Relaxed point defects in YZr2N3 (I4/mmm)

Each is one defect in a periodic cell, named by the atoms that it adds and removes. Nearby atoms may have rearranged, and its site needn't be the most stable one. Unless it was free, the lattice is the bulk crystal's, which may come from another functional.

Na in place of one Y atom (N27NaY8Zr18), relaxed in r2SCAN:
54
Lattice="-4.9699 -4.9699 -6.9984 -4.9699 4.9699 -6.9984 4.9699 4.9699 -6.9984" pbc="T T T"
Zr -3.331 3.331 -18.677
N -3.311 3.311 -16.409
N -4.97 1.652 -13.997
N -1.687 1.687 -13.997
Y -3.314 3.314 -13.997
N -1.652 4.97 -13.997
Zr -4.97 -1.661 -11.651
Zr -1.639 -1.639 -11.679
Zr -1.639 1.639 -11.679
Zr 1.639 1.639 -11.679
Zr -4.97 1.661 -11.651
Zr -1.661 4.97 -11.651
Zr 1.661 4.97 -11.651
N -6.636 0 -11.598
N -3.304 0 -11.598
N 0 0 -11.554
N -3.311 3.311 -11.584
N 0 3.304 -11.598
N 0 6.636 -11.598
N -4.97 -1.666 -9.397
N -1.659 -1.659 -9.411
N -4.97 1.666 -9.397
N -1.659 1.659 -9.411
N 1.659 1.659 -9.411
N -1.666 4.97 -9.397
N 1.666 4.97 -9.397
Zr -6.631 0 -9.344
Zr -3.309 0 -9.344
Zr 0 0 -9.328
Zr -3.331 3.331 -9.316
Zr 0 3.309 -9.344
Zr 0 6.631 -9.344
N -3.283 -3.283 -6.998
Y -4.97 -1.694 -6.998
Y -1.656 -1.656 -6.998
N -3.318 0 -6.998
N 0 0 -6.998
Y -4.97 1.694 -6.998
Y -1.656 1.656 -6.998
Y 1.656 1.656 -6.998
N -3.283 3.283 -6.998
N 0 3.318 -6.998
N 3.283 3.283 -6.998
Y -1.694 4.97 -6.998
Y 1.694 4.97 -6.998
Zr 0 0 -4.669
N -1.659 -1.659 -4.586
N -1.659 1.659 -4.586
N 1.659 1.659 -4.586
N 0 0 -2.443
Zr -1.639 -1.639 -2.318
Zr -1.639 1.639 -2.318
Zr 1.639 1.639 -2.318
Na 0 0 0

Na in place of one Zr atom (N27NaY9Zr17), relaxed in r2SCAN:
54
Lattice="-4.9699 -4.9699 -6.9984 -4.9699 4.9699 -6.9984 4.9699 4.9699 -6.9984" pbc="T T T"
Zr -3.339 3.339 -18.624
N -3.234 3.234 -16.416
N -4.97 1.665 -14.012
N -1.661 1.661 -13.986
Y -3.322 3.322 -14.017
N -1.665 4.97 -14.012
N 0 0 -11.667
Zr -4.97 -1.656 -11.643
Zr -1.631 -1.631 -11.626
N -6.637 0 -11.595
N -3.303 0 -11.595
Zr -1.631 1.631 -11.626
Zr 1.631 1.631 -11.626
Zr -4.97 1.656 -11.643
N -3.316 3.316 -11.6
N 0 3.303 -11.595
Zr -1.656 4.97 -11.643
Zr 1.656 4.97 -11.643
N 0 6.637 -11.595
N -1.736 -1.736 -9.417
N -4.97 -1.647 -9.396
Zr -6.623 0 -9.361
Zr -3.317 0 -9.361
N -4.97 1.647 -9.396
N -1.736 1.736 -9.417
N 1.736 1.736 -9.417
Zr 0 3.317 -9.361
N -1.647 4.97 -9.396
N 1.647 4.97 -9.396
Zr 0 6.623 -9.361
Na 0 0 -9.305
Zr -3.334 3.334 -9.347
N -3.309 -3.309 -6.988
Y -4.97 -1.66 -6.999
Y -1.648 -1.648 -7.019
N -3.305 0 -7.014
Y -1.648 1.648 -7.019
Y 1.648 1.648 -7.019
Y -4.97 1.66 -6.999
N -3.309 3.309 -6.988
N 0 3.305 -7.014
N 3.309 3.309 -6.988
Y -1.66 4.97 -6.999
Y 1.66 4.97 -6.999
N 0 0 -6.806
Zr 0 0 -4.662
N -1.654 -1.654 -4.602
N -1.654 1.654 -4.602
N 1.654 1.654 -4.602
N 0 0 -2.413
Zr -1.636 -1.636 -2.348
Zr -1.636 1.636 -2.348
Zr 1.636 1.636 -2.348
Y 0 0 -0.023

Na in place of one N atom (N26NaY9Zr18), relaxed in r2SCAN:
54
Lattice="-4.9699 -4.9699 -6.9984 -4.9699 4.9699 -6.9984 4.9699 4.9699 -6.9984" pbc="T T T"
Na -4.48 4.973 -19.079
Zr -4.969 1.672 -16.339
Zr -1.674 1.671 -16.336
N -3.322 3.32 -16.347
Zr -1.693 4.973 -16.35
Y -6.658 0.003 -13.965
Y -3.319 0.003 -13.983
N -4.982 1.658 -13.968
N -1.665 1.661 -13.963
Y -3.316 3.311 -14.002
Y -0.004 3.302 -13.976
N -1.663 4.972 -13.976
Y -0.004 6.643 -13.976
Zr -4.956 -1.619 -11.63
N -6.662 0.003 -11.591
N -3.338 0.003 -11.612
Zr -4.956 1.624 -11.63
Zr -1.789 1.746 -11.614
N -3.327 3.336 -11.6
N -0.013 3.343 -11.601
N -6.55 3.385 -11.619
Zr -1.616 4.973 -11.626
Zr 1.631 4.972 -11.635
N -3.327 6.609 -11.6
N -0.013 6.602 -11.601
N -4.959 4.973 -9.484
Zr -3.298 -3.292 -9.352
N -1.667 -1.664 -9.366
N -4.978 -1.644 -9.379
N -4.978 1.649 -9.379
N -1.667 1.669 -9.366
Zr -3.298 3.298 -9.352
N -1.66 4.972 -9.376
N 1.636 4.973 -9.371
Zr -3.311 0.002 -9.34
N 1.648 1.655 -9.349
Zr 0.001 3.303 -9.34
Zr 3.296 3.304 -9.337
Zr -0.032 0.002 -9.239
Y -1.669 -1.658 -7.017
N -3.322 0.003 -6.976
N -0.008 0.003 -7.009
Y -1.669 1.664 -7.017
Y 1.654 1.664 -7.003
N -0.012 3.317 -6.97
N 3.305 3.314 -6.964
N -3.351 -3.343 -6.92
N -3.351 3.348 -6.921
Zr -3.124 -3.018 -4.561
Zr -0.009 0.003 -4.645
N -1.58 1.591 -4.62
Zr -3.124 3.023 -4.561
Zr 3.181 3.229 -4.615
Y -0.074 0.002 -0.335
